Computed properties of Sc4BiSe3 (I4/mmm)

Sc4BiSe3 was modelled from Sc4AsSe3 (I4/mmm; itself a constructed crystal) by replacing As by Bi.

Structure relaxed by r2SCAN in a DFT program. Relaxed separately: the hybrid HSE06 and PBEsol.

Computing times, on virtual CPUs of a shared AMD EPYC server
Method | k-points | One run
r2SCAN | 9×9×9 | 81 s on 1 CPU
PBEsol | 9×9×9 | 52 s on 1 CPU
r2SCAN+D3(BJ)+SOC | 9×9×9 | 98 s on 2 CPUs
HSE06 | 7×7×7 | 49 s on 8 CPUs
HSE12s+SOC | 7×7×7 | 6.6 min on 16 CPUs
One run is the wall time to compute the 8-atom cell from scratch, at fixed geometry with those k-points, plus any analysis of its bands, orbitals and charges, which differs between methods.

HSE06 tends to make a metal's bands too wide and its moments too large, so a GGA is often nearer to measurement. The density of states is a broadened average over interpolated bands, and can be 20% or more from the value at the Fermi level itself.

The crystal is tetragonal (I4/mmm). Its primitive cell in JSON:
{"lattice_angstrom": [[-2.8148, 2.8148, 5.6034], [2.8148, -2.8148, 5.6034], [2.8148, 2.8148, -5.6034]], "species": ["Sc", "Sc", "Sc", "Sc", "Bi", "Se", "Se", "Se"], "fractional": [[0.5, 0.0, 0.5], [0.0, 0.5, 0.5], [0.2631, 0.2631, 0.0], [0.7369, 0.7369, 0.0], [0.0, 0.0, 0.0], [0.5, 0.5, 0.0], [0.75, 0.25, 0.5], [0.25, 0.75, 0.5]]}

Property | r2SCAN | HSE06 | PBEsol
Formation energy (eV/atom) | −1.525 | −1.470 | −1.385
Volume per atom (Å³) | 22.20 | 21.94 | 21.41
Bulk modulus (GPa) | 79 | 81 | 81
Density of states at E_F (states/eV per atom) | 0.53 | 0.41 | 0.53
Shear modulus (GPa) | 43 | 42 | 41
Debye temperature from elasticity (K) | 320 | 315 | 312

It has no band gap in r2SCAN, and the states at the Fermi level are mainly Sc d. It has none in HSE06 or HSE12s+SOC either.

At 0 K, PBEsol finds no imaginary vibration at the zone centre, though the machine-learned potential SevenNet-0 finds it unstable, with imaginary vibration at the zone centre (down to 47i cm⁻¹).